Relaxed structures from a DFT study of Mg at the (10-12)[1-210] symmetric tilt grain boundary in hcp Ru

They can include metastable forms and reference structures, such as a clean host or a free molecule. Learned potentials proposed many of the starting structures, and made any amorphous part.

A periodic cell (1 Mg and 127 Ru atoms), relaxed in r2SCAN with the first 24 atoms held:
128
Lattice="5.4082 6.3328 0 -5.4082 6.3328 0 0 0 25.3881" pbc="T T T"
Ru 0 1.257 0
Ru -2.704 3.847 0
Ru 0 3.847 0
Ru 2.704 3.847 0
Ru -2.704 7.59 0
Ru 0 7.59 0
Ru 2.704 7.59 0
Ru 0 10.18 0
Ru -4.056 5.699 1.309
Ru -1.352 5.699 1.309
Ru 1.352 5.699 1.309
Ru 4.056 5.699 1.309
Ru -1.352 2.967 1.952
Ru 1.352 2.968 1.952
Ru -1.352 9.3 1.952
Ru 1.352 9.3 1.952
Ru -1.352 2.967 23.436
Ru 1.352 2.968 23.436
Ru -1.352 9.3 23.436
Ru 1.352 9.3 23.436
Ru -4.056 5.699 24.079
Ru -1.352 5.699 24.079
Ru 1.352 5.699 24.079
Ru 4.056 5.699 24.079
Ru 0.001 0.971 2.916
Ru -2.704 7.301 2.921
Ru 0 7.304 2.916
Ru 2.704 7.305 2.914
Ru -2.703 4.724 3.441
Ru 0 4.724 3.441
Ru 2.705 4.723 3.44
Ru 0.001 11.056 3.441
Ru -1.353 2.736 4.524
Ru 1.351 2.732 4.53
Ru -1.351 9.065 4.529
Ru 1.353 9.069 4.524
Ru -4.056 6.478 5.018
Ru -1.352 6.478 5.018
Ru 1.352 6.475 5.016
Ru 4.057 6.475 5.016
Ru -2.703 4.456 6.075
Ru -0.001 4.463 6.067
Ru 2.705 4.462 6.066
Ru 0.003 10.796 6.067
Ru 0 1.859 6.619
Ru -2.703 8.194 6.615
Ru 0.002 8.191 6.619
Ru 2.705 8.195 6.615
Ru 1.35 6.188 7.649
Ru 4.061 6.188 7.649
Ru -4.054 6.181 7.665
Ru -1.352 6.181 7.664
Ru 1.356 3.594 8.148
Ru -1.352 9.927 8.148
Ru -1.35 3.592 8.157
Ru 1.355 9.926 8.157
Ru 0.012 1.6 9.239
Ru -2.702 7.929 9.243
Ru -0.009 7.933 9.239
Ru 2.706 7.917 9.241
Ru 2.706 5.361 9.73
Ru -2.702 5.345 9.776
Ru 0.009 5.352 9.774
Ru -0.007 11.685 9.775
Ru 1.351 3.343 10.727
Ru -1.346 3.364 10.743
Ru -1.348 9.675 10.726
Ru 1.348 9.697 10.742
Ru 1.332 7.033 11.309
Ru 4.08 7.034 11.309
Ru -4.065 6.946 11.382
Ru -1.339 6.946 11.383
Ru 0.012 2.479 12.695
Ru -0.019 5.042 12.693
Ru -2.7 5.071 12.693
Mg 2.708 5.085 12.694
Ru -2.702 8.792 12.695
Ru -0.005 8.811 12.694
Ru 2.706 8.806 12.694
Ru 0.025 11.374 12.691
Ru -4.066 6.944 14.005
Ru -1.339 6.945 14.006
Ru 1.331 7.031 14.077
Ru 4.081 7.032 14.078
Ru -1.345 3.366 14.644
Ru 1.35 9.698 14.645
Ru 1.352 3.345 14.661
Ru -1.346 9.676 14.662
Ru -2.702 5.345 15.615
Ru 0.01 5.353 15.616
Ru -0.006 11.685 15.615
Ru 2.706 5.361 15.66
Ru 0.012 1.601 16.148
Ru -2.702 7.93 16.143
Ru -0.009 7.934 16.147
Ru 2.706 7.918 16.145
Ru -1.352 3.593 17.231
Ru 1.355 3.594 17.24
Ru -1.353 9.927 17.241
Ru 1.354 9.925 17.231
Ru -4.054 6.183 17.724
Ru -1.352 6.183 17.724
Ru 1.35 6.189 17.739
Ru 4.061 6.19 17.739
Ru 0.001 1.859 18.771
Ru -2.702 8.193 18.773
Ru 0.002 8.191 18.77
Ru 2.705 8.195 18.774
Ru -2.703 4.456 19.311
Ru -0.002 4.463 19.319
Ru 2.705 4.462 19.321
Ru 0.003 10.796 19.32
Ru -4.055 6.477 20.37
Ru -1.351 6.477 20.37
Ru 1.352 6.474 20.372
Ru 4.057 6.474 20.372
Ru -1.351 2.736 20.864
Ru 1.352 2.733 20.858
Ru -1.35 9.065 20.858
Ru 1.354 9.069 20.864
Ru -2.703 4.724 21.948
Ru 0.001 4.724 21.947
Ru 2.705 4.723 21.949
Ru 0.001 11.057 21.948
Ru 0 0.972 22.47
Ru -2.704 7.302 22.465
Ru 0 7.304 22.47
Ru 2.704 7.305 22.472

A periodic cell (1 Mg and 127 Ru atoms), relaxed in r2SCAN with the first 24 atoms held:
128
Lattice="5.4082 6.3328 0 -5.4082 6.3328 0 0 0 25.3881" pbc="T T T"
Ru 0 1.257 0
Ru -2.704 3.847 0
Ru 0 3.847 0
Ru 2.704 3.847 0
Ru -2.704 7.59 0
Ru 0 7.59 0
Ru 2.704 7.59 0
Ru 0 10.18 0
Ru -4.056 5.699 1.309
Ru -1.352 5.699 1.309
Ru 1.352 5.699 1.309
Ru 4.056 5.699 1.309
Ru -1.352 2.967 1.952
Ru 1.352 2.968 1.952
Ru -1.352 9.3 1.952
Ru 1.352 9.3 1.952
Ru -1.352 2.967 23.436
Ru 1.352 2.968 23.436
Ru -1.352 9.3 23.436
Ru 1.352 9.3 23.436
Ru -4.056 5.699 24.079
Ru -1.352 5.699 24.079
Ru 1.352 5.699 24.079
Ru 4.056 5.699 24.079
Ru -0.001 0.976 2.913
Ru -2.704 7.303 2.92
Ru 0.002 7.308 2.913
Ru 2.705 7.299 2.929
Ru -2.704 4.724 3.444
Ru 2.705 4.727 3.447
Ru 0.001 4.722 3.455
Ru 0 11.054 3.455
Ru -1.351 2.735 4.528
Ru 1.35 2.743 4.525
Ru -1.35 9.076 4.525
Ru 1.351 9.067 4.528
Ru -4.056 6.487 5.015
Ru -1.351 6.487 5.015
Ru 1.353 6.483 5.021
Ru 4.056 6.483 5.021
Ru -2.703 4.473 6.077
Ru -0.014 4.48 6.075
Ru 2.705 4.456 6.082
Ru 0.015 10.813 6.074
Ru 0.01 1.873 6.63
Ru -2.702 8.229 6.593
Ru -0.008 8.206 6.63
Ru 2.706 8.203 6.622
Ru -4.068 6.171 7.654
Ru -1.337 6.171 7.654
Ru 1.351 6.205 7.665
Ru 4.06 6.205 7.665
Ru 1.346 3.634 8.136
Ru -1.343 9.966 8.137
Ru -1.354 3.597 8.165
Ru 1.358 9.929 8.165
Ru -0.028 1.606 9.252
Mg -2.701 7.921 9.307
Ru 0.032 7.939 9.252
Ru 2.706 7.939 9.265
Ru -2.703 5.317 9.833
Ru -0.012 5.379 9.76
Ru 2.706 5.36 9.764
Ru 0.018 11.712 9.759
Ru -1.337 3.355 10.751
Ru 1.339 3.415 10.761
Ru -1.336 9.749 10.762
Ru 1.34 9.687 10.751
Ru -4.087 6.902 11.448
Ru -1.314 6.902 11.448
Ru 1.35 6.94 11.395
Ru 4.064 6.94 11.395
Ru 0.006 2.458 12.693
Ru 0.014 5.04 12.716
Ru 2.708 5.035 12.736
Ru -2.7 5.056 12.688
Ru -2.701 8.786 12.663
Ru 0.002 8.791 12.694
Ru 2.707 8.793 12.694
Ru -0.005 11.373 12.718
Ru -4.052 6.945 14.037
Ru -1.352 6.945 14.037
Ru 1.355 6.95 14.021
Ru 4.058 6.95 14.02
Ru 1.362 3.328 14.645
Ru -1.358 9.66 14.645
Ru -1.349 3.332 14.65
Ru 1.354 9.664 14.651
Ru -2.702 5.329 15.627
Ru 0.004 5.328 15.618
Ru 2.706 5.33 15.614
Ru 0 11.66 15.617
Ru -0.001 1.582 16.144
Ru -2.702 7.91 16.143
Ru 0.004 7.915 16.144
Ru 2.706 7.917 16.146
Ru -1.35 3.577 17.232
Ru 1.353 3.578 17.229
Ru -1.351 9.91 17.229
Ru 1.353 9.91 17.233
Ru -4.056 6.169 17.725
Ru -1.35 6.169 17.726
Ru 1.354 6.17 17.724
Ru 4.057 6.17 17.725
Ru 0.002 1.849 18.774
Ru -2.703 8.182 18.775
Ru 0.001 8.182 18.775
Ru 2.706 8.182 18.775
Ru -2.703 4.452 19.315
Ru 0.002 4.45 19.314
Ru 2.705 4.451 19.313
Ru 0 10.783 19.315
Ru -4.055 6.465 20.366
Ru -1.351 6.465 20.366
Ru 1.353 6.464 20.365
Ru 4.057 6.464 20.365
Ru -1.351 2.725 20.859
Ru 1.353 2.725 20.859
Ru -1.351 9.058 20.859
Ru 1.353 9.058 20.859
Ru -2.703 4.718 21.947
Ru 0.001 4.719 21.947
Ru 2.705 4.719 21.947
Ru 0.001 11.052 21.947
Ru 0.001 0.969 22.467
Ru -2.704 7.301 22.469
Ru 0 7.301 22.467
Ru 2.704 7.301 22.469

A periodic cell (1 Mg and 127 Ru atoms), relaxed in r2SCAN with the first 24 atoms held:
128
Lattice="5.4082 6.3328 0 -5.4082 6.3328 0 0 0 25.3881" pbc="T T T"
Ru 0 1.257 0
Ru -2.704 3.847 0
Ru 0 3.847 0
Ru 2.704 3.847 0
Ru -2.704 7.59 0
Ru 0 7.59 0
Ru 2.704 7.59 0
Ru 0 10.18 0
Ru -4.056 5.699 1.309
Ru -1.352 5.699 1.309
Ru 1.352 5.699 1.309
Ru 4.056 5.699 1.309
Ru -1.352 2.967 1.952
Ru 1.352 2.968 1.952
Ru -1.352 9.3 1.952
Ru 1.352 9.3 1.952
Ru -1.352 2.967 23.436
Ru 1.352 2.968 23.436
Ru -1.352 9.3 23.436
Ru 1.352 9.3 23.436
Ru -4.056 5.699 24.079
Ru -1.352 5.699 24.079
Ru 1.352 5.699 24.079
Ru 4.056 5.699 24.079
Ru 0.002 0.971 2.917
Ru -2.704 7.307 2.913
Ru 0 7.304 2.916
Ru 2.705 7.299 2.928
Ru -0.002 4.725 3.441
Ru 2.705 4.722 3.45
Ru 0.003 11.057 3.441
Ru -2.704 4.714 3.456
Ru -1.351 2.73 4.53
Ru 1.353 2.735 4.527
Ru -1.353 9.067 4.526
Ru 1.352 9.063 4.53
Ru -4.056 6.478 5.019
Ru -1.351 6.478 5.018
Ru 1.351 6.473 5.012
Ru 4.059 6.473 5.012
Ru -2.703 4.462 6.073
Ru -0.002 4.46 6.074
Ru 2.706 4.467 6.083
Ru 0.004 10.793 6.074
Ru 0.012 1.88 6.621
Ru -2.703 8.201 6.621
Ru -0.009 8.212 6.621
Ru 2.706 8.179 6.629
Ru 1.341 6.208 7.626
Ru 4.071 6.207 7.626
Ru -4.052 6.184 7.668
Ru -1.353 6.183 7.667
Ru 1.338 3.57 8.149
Ru -1.333 9.903 8.149
Ru -1.34 3.602 8.16
Ru 1.344 9.934 8.16
Ru 2.707 7.964 9.215
Ru -0.005 1.579 9.259
Ru -2.701 7.948 9.254
Ru 0.009 7.912 9.258
Ru -2.702 5.349 9.779
Ru -0.035 5.347 9.78
Mg 2.706 5.352 9.802
Ru 0.039 11.679 9.781
Ru 1.357 9.673 10.749
Ru -1.353 3.341 10.75
Ru 1.339 3.332 10.771
Ru -1.336 9.665 10.771
Ru -4.057 6.959 11.394
Ru -1.346 6.96 11.393
Ru 1.32 6.987 11.404
Ru 4.094 6.987 11.403
Ru -0.011 2.471 12.708
Ru -2.7 5.072 12.686
Ru 0.009 5.062 12.693
Ru -2.701 8.807 12.702
Ru 0.019 8.804 12.707
Ru 2.707 8.804 12.701
Ru -0.002 11.396 12.694
Ru 2.708 5.043 12.79
Ru -4.054 6.95 14.015
Ru -1.349 6.95 14.015
Ru 1.35 6.952 14.021
Ru 4.063 6.953 14.021
Ru -1.353 3.352 14.658
Ru 1.356 3.35 14.656
Ru -1.352 9.682 14.656
Ru 1.357 9.685 14.658
Ru -2.702 5.349 15.623
Ru 0.001 5.347 15.626
Ru 2.706 5.344 15.615
Ru 0.003 11.68 15.626
Ru -0.001 1.594 16.146
Ru -2.702 7.928 16.144
Ru 0.004 7.927 16.146
Ru 2.706 7.932 16.146
Ru -1.35 3.588 17.234
Ru 1.353 3.587 17.232
Ru -1.35 9.919 17.233
Ru 1.352 9.921 17.234
Ru -4.055 6.18 17.725
Ru -1.351 6.18 17.725
Ru 1.353 6.178 17.726
Ru 4.058 6.178 17.726
Ru 0.002 1.86 18.778
Ru -2.703 8.192 18.776
Ru 0.001 8.193 18.778
Ru 2.705 8.191 18.776
Ru -2.703 4.46 19.317
Ru 0.001 4.459 19.317
Ru 2.705 4.461 19.317
Ru 0 10.792 19.317
Ru -4.056 6.471 20.367
Ru -1.351 6.471 20.367
Ru 1.353 6.471 20.368
Ru 4.057 6.471 20.368
Ru -1.351 2.73 20.86
Ru 1.353 2.731 20.86
Ru -1.351 9.063 20.861
Ru 1.353 9.063 20.86
Ru -2.703 4.722 21.947
Ru 0.001 4.723 21.948
Ru 2.705 4.723 21.947
Ru 0 11.056 21.948
Ru 0.001 0.971 22.469
Ru -2.704 7.304 22.469
Ru 0 7.304 22.469
Ru 2.704 7.304 22.47

A periodic cell (1 Mg and 127 Ru atoms), relaxed in r2SCAN with the first 24 atoms held:
128
Lattice="5.4082 6.3328 0 -5.4082 6.3328 0 0 0 25.3881" pbc="T T T"
Ru 0 1.257 0
Ru -2.704 3.847 0
Ru 0 3.847 0
Ru 2.704 3.847 0
Ru -2.704 7.59 0
Ru 0 7.59 0
Ru 2.704 7.59 0
Ru 0 10.18 0
Ru -4.056 5.699 1.309
Ru -1.352 5.699 1.309
Ru 1.352 5.699 1.309
Ru 4.056 5.699 1.309
Ru -1.352 2.967 1.952
Ru 1.352 2.968 1.952
Ru -1.352 9.3 1.952
Ru 1.352 9.3 1.952
Ru -1.352 2.967 23.436
Ru 1.352 2.968 23.436
Ru -1.352 9.3 23.436
Ru 1.352 9.3 23.436
Ru -4.056 5.699 24.079
Ru -1.352 5.699 24.079
Ru 1.352 5.699 24.079
Ru 4.056 5.699 24.079
Ru 0 0.976 2.915
Ru -2.703 7.308 2.921
Ru -0.001 7.308 2.921
Ru 2.705 7.309 2.914
Ru -2.703 4.73 3.44
Ru 0 4.73 3.439
Ru 2.703 4.729 3.44
Ru 0.002 11.061 3.44
Ru -1.352 2.731 4.535
Ru 1.349 2.738 4.528
Ru -1.352 9.066 4.529
Ru 1.354 9.071 4.529
Ru -4.056 6.476 5.027
Ru -1.351 6.476 5.024
Ru 1.354 6.476 5.027
Ru 4.057 6.481 5.024
Ru -2.706 4.467 6.072
Ru 0.003 4.466 6.072
Ru 2.698 4.473 6.06
Ru 0.008 10.806 6.06
Ru 0 1.87 6.617
Ru -2.699 8.208 6.615
Ru -0.003 8.208 6.615
Ru 2.706 8.203 6.617
Ru -4.037 6.204 7.665
Ru -1.351 6.19 7.67
Ru 1.335 6.204 7.665
Ru 4.058 6.176 7.668
Ru -1.35 9.954 8.119
Ru -1.35 3.596 8.164
Ru 1.367 3.598 8.17
Ru 1.341 9.931 8.17
Ru -2.721 7.915 9.241
Ru 0.02 7.916 9.241
Ru 0.004 1.622 9.252
Ru 2.704 7.955 9.251
Ru 2.68 5.399 9.716
Ru 0.027 11.733 9.716
Ru -2.7 5.352 9.774
Ru 0 5.352 9.774
Ru -1.351 3.357 10.746
Ru 1.332 3.36 10.747
Ru 1.374 9.693 10.748
Mg -1.35 9.78 10.767
Ru -4.06 6.933 11.395
Ru -1.349 6.905 11.416
Ru 1.362 6.934 11.396
Ru 4.059 6.896 11.399
Ru -0.007 2.456 12.694
Ru -2.701 5.04 12.713
Ru 0.005 5.041 12.714
Ru -2.72 8.786 12.696
Ru 0.023 8.785 12.696
Ru 2.717 8.789 12.695
Ru 2.69 5.073 12.793
Ru 0.022 11.405 12.794
Ru -4.048 6.971 14.014
Ru -1.35 6.961 14.007
Ru 1.349 6.971 14.015
Ru 4.058 6.962 14.022
Ru -1.35 3.344 14.649
Ru -1.35 9.661 14.636
Ru 1.348 3.341 14.652
Ru 1.361 9.674 14.652
Ru -2.702 5.337 15.621
Ru 0.002 5.338 15.621
Ru 2.708 5.335 15.62
Ru 0.001 11.668 15.62
Ru -2.702 7.923 16.145
Ru 0.002 7.922 16.145
Ru 0.002 1.587 16.152
Ru 2.707 7.92 16.152
Ru -1.351 3.583 17.228
Ru 1.353 3.587 17.23
Ru -1.351 9.917 17.223
Ru 1.353 9.919 17.231
Ru -4.054 6.177 17.724
Ru -1.35 6.177 17.722
Ru 1.354 6.177 17.725
Ru 4.058 6.177 17.723
Ru 0.002 1.856 18.777
Ru -2.701 8.19 18.776
Ru 0.001 8.19 18.776
Ru 2.706 8.189 18.777
Ru -2.703 4.456 19.316
Ru 0.001 4.456 19.316
Ru 2.705 4.455 19.314
Ru 0.001 10.788 19.314
Ru -4.055 6.468 20.365
Ru -1.351 6.468 20.364
Ru 1.353 6.468 20.365
Ru 4.057 6.468 20.366
Ru -1.351 2.728 20.86
Ru 1.354 2.729 20.859
Ru -1.351 9.062 20.86
Ru 1.353 9.062 20.859
Ru -2.703 4.72 21.946
Ru 0.001 4.72 21.946
Ru 2.705 4.722 21.946
Ru 0.001 11.054 21.946
Ru 0.001 0.97 22.468
Ru -2.704 7.303 22.469
Ru 0 7.303 22.469
Ru 2.704 7.303 22.468

A periodic cell (1 Mg and 127 Ru atoms), relaxed in r2SCAN with the first 24 atoms held:
128
Lattice="5.4082 6.3328 0 -5.4082 6.3328 0 0 0 25.3881" pbc="T T T"
Ru 0 1.257 0
Ru -2.704 3.847 0
Ru 0 3.847 0
Ru 2.704 3.847 0
Ru -2.704 7.59 0
Ru 0 7.59 0
Ru 2.704 7.59 0
Ru 0 10.18 0
Ru -4.056 5.699 1.309
Ru -1.352 5.699 1.309
Ru 1.352 5.699 1.309
Ru 4.056 5.699 1.309
Ru -1.352 2.967 1.952
Ru 1.352 2.968 1.952
Ru -1.352 9.3 1.952
Ru 1.352 9.3 1.952
Ru -1.352 2.967 23.436
Ru 1.352 2.968 23.436
Ru -1.352 9.3 23.436
Ru 1.352 9.3 23.436
Ru -4.056 5.699 24.079
Ru -1.352 5.699 24.079
Ru 1.352 5.699 24.079
Ru 4.056 5.699 24.079
Ru 0.001 0.977 2.914
Ru -2.705 7.308 2.916
Ru 0.001 7.307 2.916
Ru 2.704 7.309 2.915
Ru -2.703 4.729 3.441
Ru 0 4.73 3.441
Ru 2.706 4.73 3.44
Ru 0 11.062 3.44
Ru -1.352 2.738 4.529
Ru 1.351 2.74 4.528
Ru -1.352 9.07 4.532
Ru 1.353 9.073 4.528
Ru -4.058 6.485 5.017
Ru -1.351 6.481 5.021
Ru 1.354 6.486 5.017
Ru 4.057 6.476 5.026
Ru -2.701 4.474 6.069
Ru -0.002 4.473 6.069
Ru 2.704 4.468 6.07
Ru 0.002 10.8 6.07
Ru 0.002 1.871 6.615
Ru -2.702 8.203 6.612
Ru 0.001 8.204 6.612
Ru 2.706 8.204 6.615
Ru -4.06 6.196 7.654
Ru -1.351 6.193 7.666
Ru 1.359 6.196 7.654
Ru 4.058 6.192 7.667
Ru -1.35 3.6 8.168
Ru 1.346 3.615 8.169
Ru -1.35 9.931 8.169
Ru 1.361 9.948 8.168
Ru -2.708 7.971 9.227
Ru 0.007 7.97 9.228
Ru -0.001 1.61 9.254
Ru 2.708 7.943 9.254
Ru -2.729 5.341 9.726
Ru 0.028 5.341 9.727
Ru 2.696 5.362 9.756
Ru 0.014 11.695 9.755
Ru 1.347 3.353 10.75
Ru -1.35 9.722 10.74
Ru 1.359 9.685 10.749
Ru -1.35 3.4 10.757
Ru -4.094 6.938 11.387
Mg -1.35 6.879 11.381
Ru 1.395 6.938 11.388
Ru 4.059 6.941 11.4
Ru 0.009 2.445 12.695
Ru 2.713 5.066 12.698
Ru -2.717 8.789 12.686
Ru 0.019 8.789 12.688
Ru 2.701 8.778 12.695
Ru -0.002 11.398 12.701
Ru -2.727 4.985 12.813
Ru 0.03 4.985 12.811
Ru -4.046 6.942 14.006
Ru 1.347 6.941 14.007
Ru 4.058 6.948 14.022
Ru -1.349 7.01 14.087
Ru -1.35 3.339 14.643
Ru 1.354 3.35 14.64
Ru -1.35 9.645 14.64
Ru 1.355 9.682 14.64
Ru -2.701 5.335 15.62
Ru 0.001 5.334 15.62
Ru 2.71 5.333 15.618
Ru -0.001 11.665 15.618
Ru 0.008 1.58 16.145
Ru 2.7 7.913 16.145
Ru -2.704 7.922 16.161
Ru 0.003 7.922 16.161
Ru -1.351 3.576 17.223
Ru 1.353 3.576 17.219
Ru -1.351 9.918 17.23
Ru 1.353 9.909 17.219
Ru -4.058 6.174 17.725
Ru -1.351 6.17 17.728
Ru 1.357 6.175 17.726
Ru 4.058 6.169 17.716
Ru 0.001 1.855 18.776
Ru -2.705 8.186 18.779
Ru 0.003 8.186 18.78
Ru 2.706 8.187 18.776
Ru -2.702 4.454 19.312
Ru 0 4.455 19.312
Ru 2.705 4.453 19.316
Ru 0.001 10.787 19.316
Ru -4.055 6.465 20.364
Ru -1.351 6.466 20.367
Ru 1.353 6.465 20.365
Ru 4.057 6.47 20.368
Ru -1.351 2.724 20.857
Ru 1.353 2.727 20.858
Ru -1.351 9.061 20.861
Ru 1.352 9.06 20.859
Ru -2.704 4.72 21.946
Ru 0.001 4.72 21.946
Ru 2.705 4.719 21.946
Ru 0.001 11.052 21.946
Ru 0 0.97 22.469
Ru -2.704 7.302 22.468
Ru 0 7.302 22.468
Ru 2.705 7.303 22.47

A periodic cell (1 Mg and 127 Ru atoms), relaxed in r2SCAN with the first 24 atoms held:
128
Lattice="5.4082 6.3328 0 -5.4082 6.3328 0 0 0 25.3881" pbc="T T T"
Ru 0 1.257 0
Ru -2.704 3.847 0
Ru 0 3.847 0
Ru 2.704 3.847 0
Ru -2.704 7.59 0
Ru 0 7.59 0
Ru 2.704 7.59 0
Ru 0 10.18 0
Ru -4.056 5.699 1.309
Ru -1.352 5.699 1.309
Ru 1.352 5.699 1.309
Ru 4.056 5.699 1.309
Ru -1.352 2.967 1.952
Ru 1.352 2.968 1.952
Ru -1.352 9.3 1.952
Ru 1.352 9.3 1.952
Ru -1.352 2.967 23.436
Ru 1.352 2.968 23.436
Ru -1.352 9.3 23.436
Ru 1.352 9.3 23.436
Ru -4.056 5.699 24.079
Ru -1.352 5.699 24.079
Ru 1.352 5.699 24.079
Ru 4.056 5.699 24.079
Ru 0.001 0.97 2.921
Ru -2.704 7.302 2.922
Ru 0 7.302 2.921
Ru 2.705 7.303 2.921
Ru -2.704 4.72 3.447
Ru 0.001 4.722 3.447
Ru 2.705 4.722 3.448
Ru 0 11.055 3.447
Ru -1.352 2.732 4.53
Ru 1.353 2.73 4.533
Ru -1.353 9.063 4.533
Ru 1.351 9.065 4.53
Ru -4.055 6.474 5.026
Ru -1.351 6.474 5.026
Ru 1.355 6.476 5.023
Ru 4.055 6.476 5.023
Ru -2.703 4.462 6.075
Ru 0.001 4.462 6.077
Ru 2.705 4.452 6.088
Ru 0.001 10.795 6.077
Ru 0 1.861 6.621
Ru -2.703 8.191 6.631
Ru 0.002 8.194 6.621
Ru 2.706 8.188 6.625
Ru -4.057 6.182 7.665
Ru -1.348 6.182 7.665
Ru 1.354 6.178 7.674
Ru 4.057 6.178 7.674
Ru -1.349 3.588 8.16
Ru 1.353 3.593 8.165
Ru -1.349 9.927 8.165
Ru 1.353 9.921 8.159
Ru 2.706 7.928 9.246
Ru 0.007 1.594 9.257
Ru -2.702 7.944 9.288
Ru -0.003 7.927 9.256
Ru 2.706 5.337 9.792
Ru -2.702 5.362 9.776
Ru 0.001 5.355 9.78
Ru 0.003 11.689 9.78
Ru -1.358 3.364 10.736
Ru 1.346 3.361 10.735
Ru -1.343 9.692 10.735
Ru 1.361 9.697 10.736
Ru -4.075 6.932 11.364
Ru -1.327 6.932 11.365
Ru 1.352 6.969 11.38
Ru 4.062 6.969 11.38
Ru -0.053 2.476 12.695
Ru 0.03 5.047 12.693
Ru -2.7 5.072 12.689
Ru 2.709 5.109 12.691
Mg -2.701 8.74 12.695
Ru 0.06 8.809 12.695
Ru 2.707 8.812 12.694
Ru -0.022 11.38 12.692
Ru -4.076 6.929 14.022
Ru -1.328 6.93 14.023
Ru 1.352 6.966 14.007
Ru 4.062 6.968 14.007
Ru -1.358 3.365 14.652
Ru 1.348 3.362 14.653
Ru -1.342 9.695 14.653
Ru 1.363 9.698 14.652
Ru 2.706 5.339 15.598
Ru -2.702 5.363 15.615
Ru 0.001 5.356 15.61
Ru 0.003 11.689 15.61
Ru 0.007 1.596 16.13
Ru -2.702 7.945 16.098
Ru -0.003 7.928 16.13
Ru 2.706 7.928 16.139
Ru -1.35 3.588 17.229
Ru 1.353 3.594 17.223
Ru -1.35 9.925 17.223
Ru 1.352 9.921 17.229
Ru -4.057 6.184 17.723
Ru -1.348 6.184 17.723
Ru 1.354 6.18 17.714
Ru 4.057 6.18 17.715
Ru 0 1.861 18.768
Ru -2.703 8.191 18.759
Ru 0.003 8.194 18.768
Ru 2.706 8.188 18.764
Ru -2.703 4.463 19.312
Ru 0.001 4.462 19.309
Ru 2.706 4.453 19.299
Ru 0.001 10.795 19.309
Ru -4.056 6.473 20.362
Ru -1.351 6.473 20.362
Ru 1.355 6.475 20.365
Ru 4.056 6.475 20.364
Ru -1.351 2.733 20.858
Ru 1.354 2.731 20.854
Ru -1.352 9.063 20.855
Ru 1.352 9.065 20.858
Ru -2.704 4.72 21.942
Ru 0.001 4.722 21.942
Ru 2.704 4.722 21.941
Ru 0 11.055 21.942
Ru 0 0.97 22.465
Ru -2.704 7.302 22.464
Ru 0.001 7.302 22.465
Ru 2.705 7.303 22.465

A slab (1 Mg and 128 Ru atoms), relaxed in r2SCAN with the first 24 atoms held:
129
Lattice="5.4082 6.3328 0 -5.4082 6.3328 0 0 0 37.48" pbc="T T F"
Ru -1.355 2.979 18.369
Ru 1.349 2.979 18.369
Ru -1.355 9.312 18.369
Ru 1.349 9.312 18.369
Ru -4.059 5.704 19.002
Ru -1.355 5.704 19.002
Ru 1.349 5.704 19.002
Ru 4.053 5.704 19.002
Ru -0.003 1.263 20.306
Ru -2.707 3.853 20.322
Ru -0.003 3.853 20.322
Ru 2.701 3.853 20.322
Ru -2.707 7.596 20.306
Ru -0.003 7.596 20.306
Ru 2.701 7.596 20.306
Ru -0.003 10.186 20.322
Ru -4.059 5.711 21.623
Ru -1.355 5.711 21.623
Ru 1.349 5.712 21.623
Ru 4.053 5.711 21.623
Ru -1.355 2.977 22.276
Ru 1.349 2.977 22.276
Ru -1.355 9.31 22.276
Ru 1.349 9.31 22.276
Mg 1.352 4.094 5.725
Ru -4.057 6.781 6.478
Ru -1.339 6.787 6.483
Ru 1.351 6.803 6.474
Ru 4.043 6.785 6.483
Ru -0.003 2.424 7.444
Ru -2.699 8.758 7.445
Ru 0.002 8.784 7.447
Ru 2.703 8.784 7.447
Ru -2.708 5.087 7.91
Ru -0.024 5.086 7.919
Ru 2.727 5.086 7.919
Ru 0.003 11.42 7.91
Ru -4.057 7.069 8.941
Ru 1.351 7.073 8.942
Ru -1.35 7.069 8.958
Ru 4.053 7.07 8.958
Ru -1.35 3.334 9.517
Ru 1.351 3.333 9.521
Ru -1.356 9.666 9.517
Ru 1.352 9.666 9.516
Ru -2.707 5.331 10.549
Ru 0 11.664 10.55
Ru -0.002 5.33 10.558
Ru 2.705 5.33 10.558
Ru 0.001 1.595 11.068
Ru -2.706 7.927 11.069
Ru 0.003 7.925 11.073
Ru 2.699 7.925 11.073
Ru -1.355 3.613 12.139
Ru 1.351 3.613 12.139
Ru -1.352 9.946 12.139
Ru 1.35 9.944 12.139
Ru -4.058 6.194 12.649
Ru -1.355 6.197 12.648
Ru 1.351 6.197 12.649
Ru 4.056 6.197 12.649
Ru -0.002 1.873 13.7
Ru -2.705 8.206 13.7
Ru -0.001 8.206 13.702
Ru 2.702 8.206 13.702
Ru -2.706 4.468 14.237
Ru -0.002 4.467 14.235
Ru 2.702 4.467 14.235
Ru -0.002 10.801 14.236
Ru -4.059 6.483 15.287
Ru -1.354 6.483 15.287
Ru 1.35 6.482 15.288
Ru 4.054 6.483 15.287
Ru -1.354 2.739 15.786
Ru 1.35 2.739 15.786
Ru -1.355 9.072 15.787
Ru 1.35 9.072 15.787
Ru -2.706 4.729 16.862
Ru -0.002 4.73 16.862
Ru 2.702 4.73 16.862
Ru -0.002 11.062 16.862
Ru -0.002 0.981 17.398
Ru -2.707 7.313 17.398
Ru -0.003 7.314 17.399
Ru 2.701 7.314 17.399
Ru -0.003 0.98 23.232
Ru -2.707 7.313 23.231
Ru -0.003 7.313 23.232
Ru 2.701 7.313 23.232
Ru -2.706 4.73 23.766
Ru -0.002 4.73 23.766
Ru 2.702 4.73 23.766
Ru -0.002 11.063 23.766
Ru -1.354 2.742 24.86
Ru 1.35 2.742 24.86
Ru -1.354 9.075 24.86
Ru 1.35 9.075 24.86
Ru -4.058 6.49 25.33
Ru -1.354 6.49 25.33
Ru 1.35 6.49 25.33
Ru 4.054 6.49 25.33
Ru -2.706 4.472 26.396
Ru -0.002 4.472 26.396
Ru 2.702 4.472 26.396
Ru -0.002 10.805 26.396
Ru -0.002 1.861 26.942
Ru -2.706 8.193 26.942
Ru -0.002 8.193 26.942
Ru 2.702 8.193 26.942
Ru -4.057 6.204 27.968
Ru -1.353 6.204 27.968
Ru 1.351 6.204 27.968
Ru 4.055 6.204 27.968
Ru -1.355 3.608 28.524
Ru 1.35 3.608 28.524
Ru -1.354 9.941 28.524
Ru 1.35 9.941 28.524
Ru -0.002 1.622 29.575
Ru -2.706 7.954 29.575
Ru -0.002 7.955 29.575
Ru 2.702 7.955 29.575
Ru -2.705 5.312 30.03
Ru -0.001 5.312 30.03
Ru 2.703 5.312 30.03
Ru -0.001 11.645 30.03
Ru -1.354 3.325 30.984
Ru 1.35 3.325 30.984
Ru -1.354 9.658 30.984
Ru 1.35 9.658 30.984
